Relaxed crystal structures

CdIn (R-3m), relaxed in LDA:
{"group": "R-3m", "cell": {"a": 3.42, "c": 13.311}, "sites": [["Cd", "3a", 0, 0, 0], ["In", "3b", 0, 0, 0.5]]}

AgIn (Cmcm), relaxed in r2SCAN+rVV10:
{"group": "Cmcm", "cell": {"a": 3.371, "b": 10.701, "c": 4.543}, "sites": [["In", "4c", 0, 0.156, 0.25], ["Ag", "4c", 0, 0.4212, 0.25]]}

CuIn (P63/mmc), relaxed in r2SCAN+rVV10:
{"group": "P6_3/mmc", "cell": {"a": 4.156, "c": 4.898}, "sites": [["Cu", "2a", 0, 0, 0], ["In", "2c", "1/3", "2/3", 0.25]]}

PtIn (Pm-3m), relaxed in r2SCAN+rVV10:
{"group": "Pm-3m", "cell": {"a": 3.268}, "sites": [["In", "1a", 0, 0, 0], ["Pt", "1b", 0.5, 0.5, 0.5]]}

CuIn (P6/mmm), relaxed in r2SCAN+rVV10:
{"group": "P6/mmm", "cell": {"a": 5.292, "c": 4.473}, "sites": [["Cu", "3f", 0.5, 0, 0], ["In", "1a", 0, 0, 0], ["In", "2d", "1/3", "2/3", 0.5]]}

PdIn (P213), relaxed in r2SCAN+rVV10:
{"group": "P2_13", "cell": {"a": 5.203}, "sites": [["Pd", "4a", 0.1469, 0.1469, 0.1469], ["In", "4a", 0.8429, 0.8429, 0.8429]]}

PdIn (P63/mmc), relaxed in r2SCAN+rVV10:
{"group": "P6_3/mmc", "cell": {"a": 4.05, "c": 5.609}, "sites": [["Pd", "2a", 0, 0, 0], ["In", "2c", "1/3", "2/3", 0.25]]}
